Relaxed structures: Fm-3m CoSi2(110) on Pm-3m KZnF3(100)

5 cells of CoSi2(110) on 6 of KZnF3(100), with [1-11] along [012]; the film is strained by +2.0% and −3.9% in the plane and +0.7% along its normal. The learned potential PET-MAD placed the film on the substrate, for up to three pairs of terminations. DFT then relaxed up to 6 Å on each side of the interface, with the rest of the substrate held and the rest of the film rigid, and the same atoms of each slab alone.

The interface (35 Co, 90 F, 30 K, 70 Si and 30 Zn atoms), relaxed in r2SCAN+rVV10:
255
Lattice="4.0344 8.0688 0 -8.0688 8.0688 0 0 0 46.08" pbc="T T F"
F -2.022 6.05 7.075
F 2.012 6.05 7.075
F -6.057 10.085 7.075
F -2.022 10.085 7.075
F 2.012 10.085 7.075
F -2.022 14.119 7.075
K -0.003 4.032 7.244
K -4.037 8.067 7.244
K -0.003 8.067 7.244
K 4.032 8.067 7.244
K -4.037 12.101 7.244
K -0.003 12.101 7.244
F -0.003 2.014 9.111
F -2.021 4.034 9.112
F 2.014 4.034 9.112
F -4.037 6.049 9.111
F -0.003 6.049 9.111
Zn -2.021 6.051 9.068
Zn 2.014 6.051 9.068
F -6.055 8.069 9.112
F -2.021 8.069 9.112
F 2.014 8.069 9.112
Zn -6.055 10.085 9.068
F -4.037 10.083 9.111
Zn -2.021 10.085 9.068
F -0.003 10.083 9.111
Zn 2.013 10.085 9.068
F -2.021 12.103 9.112
F -4.037 14.118 9.111
Zn -2.021 14.12 9.068
K -0.002 4.031 11.134
F -2.018 6.05 11.098
F 2.016 6.05 11.098
K -4.036 8.065 11.134
K -0.002 8.065 11.134
K 4.033 8.065 11.134
F -6.053 10.085 11.098
F -2.018 10.085 11.098
F 2.016 10.085 11.098
K -4.036 12.099 11.134
K -0.002 12.099 11.134
F -2.018 14.119 11.098
Zn -2.017 2.017 13.113
F 0 2.017 13.113
F -2.017 4.034 13.113
F 2.017 4.034 13.113
Zn -6.052 6.052 13.113
F -4.034 6.052 13.113
Zn -2.017 6.052 13.113
F 0 6.052 13.113
Zn 2.017 6.052 13.113
F -6.052 8.069 13.113
F -2.017 8.069 13.113
F 2.017 8.069 13.113
Zn -6.052 10.086 13.113
F -4.034 10.086 13.113
Zn -2.017 10.086 13.113
F 0 10.086 13.113
F -2.017 12.103 13.113
F -4.034 14.12 13.113
K 0 0 15.131
F -2.017 2.017 15.131
K -4.034 4.034 15.131
K 0 4.034 15.131
F -6.052 6.052 15.131
F -2.017 6.052 15.131
F 2.017 6.052 15.131
K -4.034 8.069 15.131
K 0 8.069 15.131
F -6.052 10.086 15.131
F -2.017 10.086 15.131
K -4.034 12.103 15.131
Zn -2.017 2.017 17.148
F 0 2.017 17.148
F -2.017 4.034 17.148
F 2.017 4.034 17.148
Zn -6.052 6.052 17.148
F -4.034 6.052 17.148
Zn -2.017 6.052 17.148
F 0 6.052 17.148
Zn 2.017 6.052 17.148
F -6.052 8.069 17.148
F -2.017 8.069 17.148
F 2.017 8.069 17.148
Zn -6.052 10.086 17.148
F -4.034 10.086 17.148
Zn -2.017 10.086 17.148
F 0 10.086 17.148
F -2.017 12.103 17.148
F -4.034 14.12 17.148
K 0 0 19.165
F -2.017 2.017 19.165
K -4.034 4.034 19.165
K 0 4.034 19.165
F -6.052 6.052 19.165
F -2.017 6.052 19.165
F 2.017 6.052 19.165
K -4.034 8.069 19.165
K 0 8.069 19.165
F -6.052 10.086 19.165
F -2.017 10.086 19.165
K -4.034 12.103 19.165
F -4.04 6.063 21.108
F 2.011 8.074 21.098
F -4.03 10.078 21.144
F 0.008 2.012 21.173
F -2.023 4.024 21.184
F 2.013 4.033 21.165
Zn -6.039 6.045 21.187
F -0.028 6.045 21.194
Zn -2.035 6.055 21.202
Zn 2.015 6.056 21.163
F -6.058 8.057 21.199
F -2.014 8.088 21.22
Zn -6.048 10.08 21.172
Zn -2.022 10.098 21.19
F -0.013 10.087 21.195
Zn 2.015 10.079 21.176
F -2.019 12.106 21.156
F -4.007 14.113 21.18
K -0.022 3.988 23.12
F 2.069 6.158 23.126
K -4.04 8.098 23.138
K 0.022 8.07 23.125
K 4.013 8.077 23.137
K -4.08 12.093 23.113
K 0.016 12.06 23.129
F -5.879 5.972 23.245
F -2.234 6.065 23.217
F 2.033 9.981 23.186
F -5.945 10.072 23.181
F -2.114 10.244 23.25
F 0.057 6.037 24.762
F -2.108 4.107 24.949
F -4.082 14.054 24.881
F -0.033 1.958 24.985
F 1.977 4.009 24.95
F -2.12 8.038 24.954
F -6.043 8.064 24.992
F 0.035 10.005 24.955
Zn -2.034 2.094 25.227
Zn 2 5.965 25.17
Zn -1.816 6.076 25.24
Zn -1.928 10.01 25.23
Zn -6.107 10.094 25.196
Zn -2.177 14.174 25.219
F 1.913 7.976 25.427
F -3.972 10.355 25.39
F -1.405 12.352 25.449
F -4.2 6.552 26.091
Co 1.78 7.518 27.508
Co -3.915 10.681 27.595
Co -0.918 12.177 27.585
Si -2.612 3.796 27.726
Si 0.7 5.474 27.743
Si -3.74 6.122 27.68
Co -7.283 9.092 27.694
Si -3.098 12.841 27.743
Si -4.07 15.03 27.719
Si -1.448 1.61 27.755
Co -1.529 5.796 27.778
Si -0.546 7.797 27.756
Si -1.692 10.052 27.757
Si -6.202 11.1 27.784
Si -5.08 8.762 27.87
Si 2.251 6.344 29.517
Co -4.404 7.409 29.477
Si 1.115 8.609 29.518
Si -0.219 11.136 29.535
Si -1.382 13.419 29.506
Si 0.234 2.205 29.59
Co 1.297 4.248 29.591
Si -0.971 4.633 29.62
Si -2.147 7 29.592
Si -6.679 7.882 29.587
Co -1.13 9.027 29.635
Si -3.369 9.484 29.552
Si -4.531 11.815 29.55
Co -2.018 2.629 29.671
Co -3.619 13.902 29.675
Si -3.823 6.27 31.433
Si -4.975 8.585 31.439
Si -1.385 1.425 31.489
Si -2.588 3.805 31.498
Si 0.663 5.404 31.472
Co -1.58 5.836 31.493
Co 1.655 7.452 31.452
Si -0.576 7.872 31.496
Co -7.206 9.075 31.466
Si -1.748 10.227 31.477
Co -3.993 10.639 31.451
Si -6.222 11.125 31.469
Co -0.788 12.296 31.453
Si -3.015 12.712 31.495
Si -4.181 15.095 31.503
Si 0.26 2.161 33.363
Co -1.978 2.605 33.363
Co 1.25 4.219 33.363
Si -0.989 4.661 33.363
Si -5.388 5.388 33.363
Si 2.239 6.275 33.363
Si -2.161 7.002 33.363
Co -4.398 7.446 33.363
Si -6.637 7.889 33.363
Si 1.067 8.616 33.363
Co -1.171 9.06 33.363
Si -3.41 9.503 33.363
Si -0.182 11.117 33.363
Si -4.582 11.843 33.363
Co -3.591 13.901 33.363
Si -1.39 1.432 35.227
Si -2.565 3.778 35.228
Si 0.663 5.392 35.228
Si -3.811 6.273 35.227
Si -0.583 7.887 35.227
Si -4.985 8.619 35.228
Si -1.758 10.233 35.228
Si -6.232 11.114 35.227
Si -3.004 12.728 35.227
Si -4.179 15.074 35.228
Co -1.576 5.832 35.266
Co 1.652 7.446 35.266
Co -7.224 9.059 35.266
Co -3.996 10.673 35.266
Co -0.769 12.287 35.266
Co -1.979 2.605 37.092
Co 1.249 4.219 37.092
Co -4.399 7.446 37.092
Co -1.172 9.06 37.092
Co -3.592 13.901 37.092
Si 0.267 2.151 37.156
Si -0.995 4.675 37.155
Si 2.233 6.289 37.155
Si -2.153 6.992 37.156
Si -6.643 7.903 37.155
Si 1.074 8.606 37.156
Si -3.415 9.516 37.155
Si -0.188 11.13 37.155
Si -4.574 11.833 37.156
Si -1.346 13.447 37.156
Si -1.396 1.438 38.968
Si -2.564 3.769 38.972
Si 0.664 5.383 38.972
Co -1.577 5.83 39.033
Si -3.817 6.279 38.968
Co 1.65 7.444 39.033
Si -0.59 7.893 38.968
Si -4.984 8.611 38.972
Co -7.226 9.057 39.033
Si -1.757 10.224 38.972
Co -3.998 10.671 39.033
Si -6.238 11.12 38.968
Co -0.771 12.285 39.033
Si -3.01 12.734 38.968
Si -4.178 15.066 38.972

The strained slab of Fm-3m CoSi2(110) alone (35 Co and 70 Si atoms), relaxed in r2SCAN+rVV10:
105
Lattice="4.0344 8.0688 0 -8.0688 8.0688 0 0 0 25.6" pbc="T T F"
Co -1.59 5.827 7.086
Co 1.65 7.49 7.099
Si -4.907 8.455 7.137
Co -7.071 9.158 7.108
Co -4.144 10.602 7.109
Si -6.314 11.305 7.137
Co -0.75 12.26 7.095
Si -1.314 1.44 7.166
Si -2.536 3.745 7.18
Si 0.667 5.418 7.167
Si -3.831 6.278 7.167
Si -0.6 7.884 7.194
Si -1.845 10.259 7.179
Si -2.997 12.592 7.209
Si -4.178 15.235 7.21
Si 0.297 2.192 9.007
Co -1.952 2.608 9.05
Si -0.997 4.686 8.993
Si -5.372 5.371 8.983
Si 2.225 6.309 8.982
Si -2.162 6.989 8.993
Si -6.603 7.91 9.003
Si 1.066 8.644 8.989
Co -1.195 9.067 9.028
Si -3.449 9.49 9.007
Si -0.173 11.104 8.99
Si -4.615 11.847 9.002
Co -3.591 13.912 8.967
Co 1.236 4.267 9.094
Co -4.39 7.418 9.095
Si -1.38 1.437 10.913
Si -2.567 3.789 10.909
Si 0.655 5.427 10.934
Co -1.577 5.842 10.908
Si -3.808 6.254 10.935
Co 1.659 7.466 10.895
Si -0.583 7.893 10.904
Si -4.981 8.63 10.923
Co -7.216 9.062 10.899
Si -1.767 10.238 10.906
Co -3.999 10.69 10.897
Si -6.236 11.122 10.921
Co -0.777 12.282 10.895
Si -3.01 12.743 10.887
Si -4.175 15.078 10.888
Si 0.259 2.169 12.798
Co -1.978 2.613 12.798
Co 1.25 4.227 12.798
Si -0.989 4.67 12.797
Si -5.389 5.397 12.798
Si 2.238 6.284 12.797
Si -2.161 7.011 12.798
Co -4.398 7.455 12.798
Si -6.637 7.897 12.797
Si 1.066 8.624 12.798
Co -1.171 9.068 12.798
Si -3.41 9.511 12.797
Si -0.182 11.125 12.797
Si -4.582 11.852 12.798
Co -3.592 13.91 12.798
Si -1.39 1.44 14.662
Si -2.565 3.786 14.662
Si 0.662 5.4 14.662
Co -1.576 5.84 14.7
Si -3.811 6.282 14.662
Co 1.652 7.454 14.7
Si -0.584 7.895 14.662
Si -4.986 8.628 14.662
Co -7.224 9.068 14.7
Si -1.758 10.242 14.662
Co -3.997 10.682 14.7
Si -6.232 11.123 14.662
Co -0.769 12.295 14.7
Si -3.004 12.736 14.662
Si -4.179 15.083 14.662
Co -1.979 2.613 16.527
Co 1.249 4.227 16.527
Co -4.399 7.455 16.527
Co -1.172 9.068 16.527
Co -3.593 13.91 16.527
Si 0.267 2.159 16.591
Si -0.995 4.683 16.59
Si -5.381 5.387 16.591
Si 2.233 6.297 16.59
Si -2.153 7 16.591
Si -6.643 7.911 16.59
Si 1.074 8.614 16.591
Si -3.415 9.525 16.59
Si -0.188 11.139 16.59
Si -4.574 11.842 16.591
Si -1.397 1.446 18.403
Si -2.564 3.778 18.406
Si 0.663 5.391 18.406
Si -3.817 6.288 18.403
Si -0.59 7.901 18.403
Si -4.985 8.619 18.406
Si -1.757 10.233 18.406
Si -6.238 11.129 18.403
Si -3.01 12.743 18.403
Si -4.178 15.074 18.406
Co -1.578 5.838 18.468
Co 1.65 7.452 18.468
Co -7.226 9.066 18.468
Co -3.998 10.68 18.468
Co -0.771 12.293 18.468

The interface (35 Co, 90 F, 30 K, 70 Si and 30 Zn atoms), relaxed in r2SCAN+rVV10:
255
Lattice="4.0344 8.0688 0 -8.0688 8.0688 0 0 0 46.08" pbc="T T F"
F -0.006 2.02 6.785
F -2.027 4.033 6.782
F 2.008 4.033 6.782
F -4.041 6.055 6.785
F -0.006 6.055 6.785
F -6.061 8.067 6.782
F -2.027 8.067 6.782
F 2.008 8.067 6.782
F -4.041 10.089 6.785
F -0.007 10.089 6.785
F -2.027 12.102 6.782
F -4.041 14.123 6.785
Zn -2.025 6.052 6.85
Zn 2.01 6.052 6.85
Zn -6.059 10.087 6.85
Zn -2.025 10.087 6.85
Zn 2.01 10.087 6.85
Zn -2.025 14.121 6.85
K -0.005 4.034 8.769
F -2.021 6.051 8.837
F 2.013 6.051 8.837
K -4.039 8.068 8.769
K -0.005 8.068 8.769
K 4.029 8.068 8.769
F -6.055 10.085 8.837
F -2.021 10.085 8.837
F 2.013 10.085 8.837
K -4.039 12.103 8.769
K -0.005 12.103 8.769
F -2.021 14.12 8.837
F -0.004 2.017 10.847
F -2.022 4.036 10.849
F 2.012 4.036 10.849
F -4.038 6.051 10.847
F -0.004 6.051 10.847
F -6.056 8.071 10.849
F -2.022 8.071 10.849
F 2.013 8.071 10.849
F -4.038 10.085 10.847
F -0.004 10.085 10.847
F -2.022 12.105 10.849
F -4.038 14.12 10.847
Zn -2.021 6.053 10.852
Zn 2.013 6.053 10.852
Zn -6.055 10.088 10.852
Zn -2.021 10.088 10.852
Zn 2.013 10.088 10.852
Zn -2.021 14.122 10.852
K 0 0 12.862
F -2.017 2.017 12.862
K -4.034 4.034 12.862
K 0 4.034 12.862
F -6.052 6.052 12.862
F -2.017 6.052 12.862
F 2.017 6.052 12.862
K -4.034 8.069 12.862
K 0 8.069 12.862
F -6.052 10.086 12.862
F -2.017 10.086 12.862
K -4.034 12.103 12.862
Zn -2.017 2.017 14.879
F 0 2.017 14.879
F -2.017 4.034 14.879
F 2.017 4.034 14.879
Zn -6.052 6.052 14.879
F -4.034 6.052 14.879
Zn -2.017 6.052 14.879
F 0 6.052 14.879
Zn 2.017 6.052 14.879
F -6.052 8.069 14.879
F -2.017 8.069 14.879
F 2.017 8.069 14.879
Zn -6.052 10.086 14.879
F -4.034 10.086 14.879
Zn -2.017 10.086 14.879
F 0 10.086 14.879
F -2.017 12.103 14.879
F -4.034 14.12 14.879
K 0 0 16.897
F -2.017 2.017 16.897
K -4.034 4.034 16.897
K 0 4.034 16.897
F -6.052 6.052 16.897
F -2.017 6.052 16.897
F 2.017 6.052 16.897
K -4.034 8.069 16.897
K 0 8.069 16.897
F -6.052 10.086 16.897
F -2.017 10.086 16.897
K -4.034 12.103 16.897
Zn -2.017 2.017 18.914
F 0 2.017 18.914
F -2.017 4.034 18.914
F 2.017 4.034 18.914
Zn -6.052 6.052 18.914
F -4.034 6.052 18.914
Zn -2.017 6.052 18.914
F 0 6.052 18.914
Zn 2.017 6.052 18.914
F -6.052 8.069 18.914
F -2.017 8.069 18.914
F 2.017 8.069 18.914
Zn -6.052 10.086 18.914
F -4.034 10.086 18.914
Zn -2.017 10.086 18.914
F 0 10.086 18.914
F -2.017 12.103 18.914
F -4.034 14.12 18.914
K -4.031 4.031 20.899
K -0.005 4.03 20.889
F -2.034 6.044 20.927
F -6.042 6.06 20.93
F 2.019 6.076 20.918
K -8.067 8.069 20.901
K -4.036 8.063 20.896
K 0.006 8.075 20.898
F -6.054 10.059 20.92
F -1.99 10.086 20.926
F 2.006 10.084 20.934
K -4.027 12.104 20.887
F 2.019 4.035 22.838
F 0.005 2.009 22.881
F -2.022 4.03 22.907
F -4.046 6.058 22.931
F -0.003 6.056 22.872
Zn 2.019 6.056 22.935
F -6.052 8.059 22.946
F -2.013 8.07 22.885
F 2.02 8.078 22.931
Zn -6.051 10.082 22.94
F -4.033 10.08 22.862
F -2.006 12.1 22.883
F -4.031 14.126 22.879
Zn -1.999 2.016 22.984
Zn -2.021 6.053 22.952
Zn -2.011 10.084 22.954
F 0.019 10.079 22.958
Zn -2.025 14.115 22.972
K -4.035 4.036 24.745
K 0.03 4.041 24.702
K -4.055 12.099 24.7
K -0.005 8.035 24.755
K -4.027 8.103 24.75
K -4.03 16.115 24.822
F 2.019 6.024 24.907
F -2.005 6.072 24.931
F -6.041 10.136 24.915
F -2.061 10.078 24.935
F -1.902 2.039 25.003
F -2.086 14.048 24.986
Co -1.213 2.115 27.89
Co -2.624 13.559 27.897
Si -4.455 4.88 28.043
Co -3.615 7.008 27.985
Si -5.819 7.617 28.019
Si 1.983 8.061 28.022
Co -0.22 8.637 28.003
Si -6.982 9.822 28.008
Si 0.612 10.768 28.031
Co -5.958 11.871 27.969
Si -4.929 13.922 28.006
Si -0.133 4.15 28.082
Si -1.33 6.641 28.055
Si -2.475 8.97 28.073
Si -3.723 11.549 28.089
Si -0.56 1.017 29.832
Si -1.721 3.317 29.838
Co -3.116 10.267 29.833
Si -5.381 10.696 29.845
Si -2.114 12.345 29.842
Si -3.276 14.648 29.838
Si 1.538 4.967 29.851
Co -0.723 5.389 29.877
Si -2.972 5.853 29.872
Co 2.552 6.997 29.939
Si 0.309 7.437 29.879
Si -4.15 8.213 29.87
Co -6.39 8.668 29.939
Si -0.862 9.808 29.874
Co 0.099 11.863 29.977
Si -2.544 9.092 31.75
Co -1.119 2.18 31.753
Si -0.119 4.228 31.765
Si -4.52 4.988 31.797
Si -1.299 6.573 31.76
Co -3.53 7.043 31.763
Si -5.773 7.465 31.774
Si 1.933 8.196 31.774
Co -0.312 8.622 31.765
Si -6.957 9.827 31.789
Si 0.685 10.672 31.797
Si -3.712 11.422 31.752
Co -5.949 11.862 31.757
Co -2.719 13.475 31.756
Si -4.95 13.901 31.787
Si -0.526 1.01 33.659
Si -1.698 3.351 33.659
Si 1.53 4.965 33.659
Co -0.708 5.409 33.659
Si -2.947 5.852 33.659
Co 2.52 7.023 33.659
Si 0.281 7.465 33.659
Si -4.118 8.192 33.659
Co -6.356 8.636 33.659
Si -0.891 9.806 33.659
Co -3.128 10.25 33.659
Si -5.367 10.693 33.659
Co 0.099 11.864 33.659
Si -2.14 12.307 33.659
Si -3.312 14.647 33.659
Si -0.12 4.236 35.523
Si -4.522 4.968 35.523
Si -1.295 6.582 35.523
Si -5.769 7.463 35.523
Si 1.933 8.196 35.523
Si -2.541 9.077 35.523
Si -6.943 9.809 35.523
Si 0.686 10.691 35.523
Si -3.716 11.423 35.523
Si -4.962 13.918 35.523
Co -1.113 2.181 35.562
Co -3.533 7.022 35.562
Co -0.306 8.636 35.562
Co -5.954 11.864 35.562
Co -2.726 13.477 35.562
Co -0.709 5.409 37.388
Co 2.519 7.023 37.388
Co -6.357 8.636 37.388
Co -3.129 10.25 37.388
Co 0.098 11.864 37.388
Si -0.532 1.024 37.451
Si -1.69 3.341 37.452
Si 1.537 4.955 37.452
Si -2.952 5.865 37.451
Si 0.275 7.479 37.451
Si -4.111 8.182 37.452
Si -0.883 9.796 37.452
Si -5.373 10.707 37.451
Si -2.145 12.32 37.451
Si -3.304 14.637 37.452
Co -1.115 2.179 39.329
Si -0.127 4.242 39.264
Si -4.521 4.96 39.267
Si -1.294 6.573 39.267
Co -3.535 7.02 39.329
Si -5.775 7.469 39.264
Si 1.933 8.187 39.267
Co -0.308 8.634 39.329
Si -2.547 9.083 39.264
Si -6.942 9.801 39.267
Si 0.68 10.697 39.264
Si -3.715 11.415 39.267
Co -5.956 11.861 39.329
Co -2.728 13.475 39.329
Si -4.968 13.925 39.264
